Relaxed structures: MgS0.4375Te0.5625/AlP0.0625Sb0.9375 on InAs(110)

Each layer is strained to the substrate's lattice, and an alloy is one quasirandom cell.

A superlattice of the two layers (Al32Mg32P2S14Sb30Te18), relaxed in r2SCAN:
128
Lattice="8.6069 0 0 0 12.172 0 0 0 34.6302" pbc="T T T"
Mg 4.302 11.732 0.941
S 6.486 10.45 1.04
S 2.129 4.461 1.06
S 2.121 10.456 1.083
Mg 0.006 11.887 1.083
Te 6.472 4.506 1.152
Mg 0.193 6.042 1.191
Mg 4.105 6.025 1.194
Mg 1.976 2.805 2.924
Mg 6.459 8.775 2.917
S 0.076 1.217 3.091
Te 4.245 1.25 3.113
S 0.068 7.587 3.121
S 4.239 7.587 3.122
Mg 6.647 2.599 3.165
Mg 2.15 8.983 3.152
Mg 0.009 6.187 5.136
Mg 4.289 6.168 5.131
Mg 0.208 11.985 5.116
Te 2.132 4.436 5.182
Te 6.469 4.46 5.218
S 2.111 10.413 5.22
Te 6.507 10.422 5.168
Mg 4.117 11.812 5.295
Te 0.066 1.224 7.527
Te 4.237 1.226 7.548
Mg 6.457 2.861 7.462
Te 0.057 7.53 7.541
Te 4.239 7.559 7.547
Mg 2.112 9.33 7.479
Mg 2.144 3.066 7.618
Mg 6.48 9.155 7.633
S 2.127 4.448 9.666
Te 6.474 4.453 9.711
S 2.114 10.447 9.714
S 6.49 10.446 9.711
Mg 4.299 11.651 9.706
Mg 4.107 5.942 9.832
Mg 0.19 5.97 9.813
Mg 0.006 11.803 9.829
Mg 1.968 2.817 11.52
Mg 6.458 8.777 11.534
S 0.071 1.221 11.747
S 0.061 7.578 11.689
S 4.239 7.578 11.696
Mg 2.145 8.982 11.727
Te 4.243 1.269 11.776
Mg 6.648 2.626 11.782
Te 2.125 4.482 13.725
Mg 4.294 6.175 13.727
Mg 8.599 6.2 13.724
Te 6.465 4.486 13.821
S 2.109 10.408 13.804
Te 6.506 10.4 13.787
Mg 0.192 11.979 13.793
Mg 4.127 11.794 13.957
Mg 2.112 9.324 16.044
Te 4.281 1.341 16.149
Mg 2.138 3.093 16.124
Te 0.02 1.333 16.183
Mg 6.464 3.044 16.163
Te 0.032 7.522 16.172
Te 4.258 7.53 16.197
Mg 6.472 9.191 16.271
Sb 2.125 4.594 18.434
Sb 6.485 4.611 18.423
Sb 2.111 10.814 18.411
Al 4.29 0.099 18.518
Al 0.012 6.147 18.465
Al 4.293 6.097 18.5
Sb 6.498 10.851 18.478
Al 0.018 0.229 18.688
P 0.003 1.699 20.617
Sb 4.305 1.719 20.597
Al 1.997 3.096 20.622
Al 6.614 3.102 20.606
Sb 4.307 7.762 20.566
Sb 8.604 7.764 20.566
Al 2.151 9.299 20.574
Al 6.456 9.312 20.615
Al 0.003 0.289 22.616
Al 4.303 0.165 22.744
Al 4.305 6.219 22.733
Sb 2.122 10.843 22.737
Sb 2.129 4.686 22.764
Sb 6.481 4.683 22.751
Al 0.001 6.254 22.753
Sb 6.488 10.848 22.774
Sb 0.004 1.661 24.939
Sb 4.301 1.676 24.928
Al 6.465 3.203 24.946
Sb 0.002 7.775 24.93
Sb 4.304 7.774 24.931
Al 2.142 3.212 24.967
Al 2.131 9.344 24.951
Al 6.478 9.342 24.975
Al 4.302 0.166 27.109
Sb 6.481 4.686 27.14
Al 4.305 6.22 27.124
Al -0.001 6.258 27.103
Sb 2.127 4.688 27.174
Sb 2.12 10.847 27.164
Sb 6.489 10.854 27.178
Al 0.004 0.297 27.264
P 0.002 1.699 29.259
Sb 4.306 1.71 29.252
Al 2 3.093 29.32
Al 6.612 3.098 29.282
Sb 4.308 7.76 29.281
Sb 8.602 7.762 29.286
Al 2.152 9.294 29.324
Al 6.455 9.311 29.342
Al 0.013 0.324 31.26
Al 4.289 0.205 31.416
Sb 6.479 4.676 31.442
Al 4.3 6.225 31.439
Sb 2.13 4.672 31.497
Al 0.004 6.258 31.466
Sb 2.118 10.867 31.469
Sb 6.486 10.883 31.493
Al 6.459 3.067 33.548
Sb 0.026 1.577 33.615
Sb 4.286 7.755 33.635
Al 6.48 9.273 33.644
Sb 4.274 1.591 33.659
Al 2.142 3.176 33.7
Sb 0.013 7.737 33.654
Al 2.123 9.301 33.651
